Relaxed point defects in ScZr6N8 (Fm-3m)

Each is one defect in a periodic cell, named by the atoms that it adds and removes. Nearby atoms may have rearranged, and its site needn't be the most stable one. Unless it was free, the lattice is the bulk crystal's, which may come from another functional.

In in place of one Sc atom (InN48Sc5Zr36), relaxed in r2SCAN:
90
Lattice="9.078 -4.539 4.539 18.156 0 0 13.617 -4.539 18.156" pbc="T T T"
In 0 0 0
N 2.258 0 0
N 6.889 0 0
Sc 9.078 0 0
N 11.267 0 0
N 15.898 0 0
Zr 4.539 -2.27 2.27
N 6.812 -2.271 2.271
Zr 9.078 -2.26 2.26
N 11.343 -2.271 2.271
Zr 13.617 -2.27 2.27
N 15.891 -2.268 2.268
Zr 18.156 -2.279 2.279
N 20.422 -2.268 2.268
N 18.156 -2.358 4.539
Zr 6.797 -2.261 4.54
N 9.078 -2.282 4.539
Zr 11.358 -2.262 4.539
Zr 15.879 -2.272 4.539
Zr 20.433 -2.272 4.541
N 13.616 -2.183 4.541
N 22.696 -2.181 4.54
N 18.156 -4.539 6.72
Zr 11.359 -4.538 6.817
Zr 15.879 -4.537 6.806
Zr 20.433 -4.539 6.806
Zr 24.954 -4.539 6.816
N 27.234 -4.539 6.796
N 6.811 -2.27 6.807
Zr 9.078 -2.261 6.817
N 11.345 -2.271 6.808
Zr 13.618 -2.264 6.812
N 15.888 -2.269 6.81
Zr 18.156 -2.274 6.804
N 20.424 -2.268 6.809
Zr 22.694 -2.266 6.814
N 13.616 -4.538 6.897
N 22.696 -4.537 6.895
N 11.436 -4.538 9.079
Sc 13.617 -4.535 9.082
N 15.798 -4.538 9.079
N 20.513 -4.54 9.077
Sc 22.695 -4.538 9.079
N 24.877 -4.54 9.077
N 13.618 -2.35 9.08
N 22.694 -2.356 9.08
Zr 6.809 -2.27 9.078
Zr 15.887 -2.27 9.078
Zr 20.422 -2.274 9.076
Zr 11.348 -4.539 11.348
N 13.616 -4.537 11.267
Zr 20.426 -4.539 11.348
N 22.696 -4.537 11.261
Zr 24.968 -4.541 11.343
Zr 15.883 -4.537 11.352
N 18.155 -4.541 11.434
N 27.235 -4.541 11.428
Zr 20.429 -6.804 13.619
N 18.157 -6.722 13.615
N 27.233 -6.728 13.615
N 15.974 -4.538 13.618
Sc 18.156 -4.54 13.616
N 20.338 -4.538 13.618
N 25.053 -4.54 13.616
Sc 27.234 -4.543 13.613
N 29.415 -4.54 13.616
N 18.155 -4.541 15.8
N 27.235 -4.54 15.798
Zr 18.157 -6.812 15.881
N 20.427 -6.81 15.886
Zr 22.695 -6.804 15.891
N 24.963 -6.809 15.886
Zr 27.233 -6.814 15.883
N 29.506 -6.807 15.887
Zr 31.773 -6.817 15.878
N 34.04 -6.808 15.888
N 13.617 -4.539 15.9
Zr 15.897 -4.539 15.879
Zr 20.418 -4.539 15.889
Zr 24.972 -4.541 15.889
Zr 29.492 -4.54 15.878
N 22.695 -4.539 15.975
N 18.155 -6.897 18.155
N 27.235 -6.895 18.154
Zr 20.418 -6.806 18.154
Zr 24.972 -6.806 18.156
Zr 29.493 -6.816 18.156
N 31.773 -6.796 18.156
Zr 34.054 -6.817 18.155
N 22.695 -6.72 18.156

In in place of one Zr atom (InN48Sc6Zr35), relaxed in r2SCAN:
90
Lattice="9.078 -4.539 4.539 18.156 0 0 13.617 -4.539 18.156" pbc="T T T"
N 6.892 0 0.001
N 6.817 -2.271 2.276
N 11.34 -2.272 2.274
N 15.894 -2.265 2.267
N 20.417 -2.263 2.268
Sc 9.078 -4.531 4.547
N 11.262 -4.536 4.543
Sc 18.156 -4.538 4.54
N 20.342 -4.538 4.539
N 25.05 -4.535 4.542
N 9.079 -2.361 4.485
N 18.157 -2.359 4.536
Zr 6.794 -2.27 4.534
Zr 11.361 -2.269 4.535
Zr 15.884 -2.27 4.54
Zr 20.429 -2.272 4.54
N 13.61 -2.186 4.544
N 22.701 -2.187 4.542
N 27.233 -4.593 6.717
N 18.155 -4.542 6.719
Zr 11.362 -4.544 6.808
Zr 15.884 -4.538 6.806
Zr 20.428 -4.538 6.808
Zr 24.951 -4.543 6.809
N 6.774 -2.269 6.808
In 9.078 -2.27 6.809
N 11.382 -2.27 6.809
Zr 13.647 -2.268 6.807
N 15.901 -2.271 6.81
Zr 18.156 -2.27 6.809
N 20.411 -2.268 6.807
Zr 22.665 -2.271 6.81
N 13.611 -4.536 6.891
N 22.702 -4.535 6.892
N 11.434 -4.535 9.075
Sc 13.617 -4.539 9.078
N 15.8 -4.543 9.082
N 20.511 -4.542 9.081
Sc 22.695 -4.539 9.078
N 24.879 -4.536 9.075
N 13.611 -2.352 9.075
N 22.702 -2.353 9.074
Zr 11.351 -4.54 11.35
N 13.623 -4.542 11.265
Zr 15.872 -4.534 11.348
Zr 20.439 -4.535 11.347
N 22.688 -4.544 11.264
Zr 24.962 -4.54 11.348
N 18.157 -4.485 11.439
N 27.235 -4.536 11.437
Zr 20.44 -6.808 13.622
Zr 24.962 -6.806 13.616
Zr 29.506 -6.808 13.616
Zr 34.029 -6.809 13.621
N 27.233 -6.719 13.62
N 15.972 -4.542 13.613
Sc 18.156 -4.547 13.609
N 20.34 -4.543 13.614
N 25.048 -4.54 13.617
Sc 27.234 -4.54 13.616
N 29.42 -4.539 13.617
N 18.155 -6.717 13.671
N 18.156 -4.532 15.805
N 27.236 -4.538 15.802
Zr 18.157 -6.812 15.893
N 20.417 -6.807 15.88
Zr 22.695 -6.802 15.893
N 24.973 -6.815 15.888
Zr 27.233 -6.802 15.883
N 29.496 -6.813 15.889
Zr 31.773 -6.804 15.891
N 34.05 -6.806 15.882
Zr 15.887 -4.539 15.887
Zr 20.423 -4.538 15.889
Zr 24.965 -4.539 15.887
Zr 29.506 -4.54 15.884
N 13.617 -4.546 15.968
N 22.693 -4.541 15.971
N 31.773 -6.727 18.149
N 18.154 -6.893 18.158
N 27.234 -6.89 18.163
Zr 20.426 -6.809 18.156
Zr 24.967 -6.806 18.157
Zr 29.504 -6.809 18.156
Zr 34.04 -6.811 18.155
N 22.697 -6.724 18.155
Zr 22.694 -6.805 20.419
Zr 27.234 -6.813 20.421
Zr 31.774 -6.815 20.429
Zr 36.312 -6.815 20.419

In in place of one N atom (InN47Sc6Zr36), relaxed in r2SCAN:
90
Lattice="9.078 -4.539 4.539 18.156 0 0 13.617 -4.539 18.156" pbc="T T T"
In 4.2 0 0
Sc 9.029 -0.001 0.001
N 16 -0.01 0.01
Sc 18.093 0 0
Zr 13.593 -2.189 2.189
N 6.781 -2.274 2.274
Zr 9.063 -2.267 2.267
N 11.329 -2.266 2.266
N 15.858 -2.265 2.265
Zr 18.137 -2.273 2.273
N 20.405 -2.272 2.272
Zr 22.665 -2.348 2.348
N 15.841 -4.53 4.53
N 20.293 -4.538 4.538
N 9.084 -2.37 4.543
N 18.118 -2.36 4.543
Zr 6.803 -2.266 4.534
Zr 20.387 -2.301 4.547
N 13.582 -2.232 4.537
Zr 15.911 -2.229 4.548
N 22.68 -2.19 4.539
Zr 11.259 -2.079 4.542
N 18.119 -4.535 6.717
N 27.241 -4.536 6.71
N 13.584 -4.54 6.847
Zr 20.386 -4.532 6.777
Zr 24.957 -4.525 6.808
N 6.787 -2.266 6.8
Zr 9.062 -2.258 6.822
N 11.327 -2.268 6.803
N 15.866 -2.28 6.812
Zr 18.139 -2.262 6.814
N 20.411 -2.261 6.821
Zr 22.676 -2.275 6.803
Zr 15.913 -4.55 6.851
N 22.676 -4.542 6.887
Zr 13.591 -2.195 6.881
Zr 11.261 -4.537 7.001
N 24.859 -4.563 9.054
N 11.408 -4.546 9.097
Sc 13.611 -4.542 9.083
N 15.783 -4.536 9.079
N 20.48 -4.519 9.073
Sc 22.678 -4.537 9.072
N 13.606 -2.355 9.074
N 22.672 -2.377 9.071
Zr 24.939 -2.303 9.07
N 13.602 -4.544 11.245
Zr 11.343 -4.537 11.345
Zr 15.868 -4.548 11.346
N 22.673 -4.545 11.257
Zr 24.951 -4.542 11.32
Zr 20.4 -4.531 11.381
N 27.223 -4.535 11.433
N 18.133 -4.532 11.455
Zr 20.412 -6.781 13.62
Zr 24.96 -6.806 13.615
Zr 29.485 -6.807 13.626
N 18.134 -6.718 13.623
N 27.219 -6.706 13.622
N 25.026 -4.558 13.624
N 15.941 -4.534 13.597
Sc 18.139 -4.533 13.615
N 20.32 -4.515 13.641
Sc 27.228 -4.544 13.62
N 29.4 -4.54 13.614
Zr 15.798 -4.542 15.696
Zr 18.13 -6.881 15.812
N 18.121 -4.537 15.849
Zr 20.45 -4.548 15.846
N 27.219 -4.539 15.807
N 20.405 -6.812 15.897
Zr 22.678 -6.814 15.879
N 24.95 -6.821 15.878
Zr 27.215 -6.803 15.892
N 29.482 -6.8 15.883
Zr 31.757 -6.822 15.875
N 34.022 -6.803 15.885
Zr 24.926 -4.547 15.918
Zr 29.498 -4.534 15.883
N 13.623 -4.543 15.987
N 22.657 -4.543 15.977
Zr 24.925 -6.777 18.149
Zr 29.496 -6.808 18.142
Zr 33.956 -7.001 18.154
Zr 20.452 -6.851 18.167
N 27.215 -6.887 18.159
N 18.123 -6.847 18.157
N 22.658 -6.717 18.152
N 31.78 -6.71 18.153
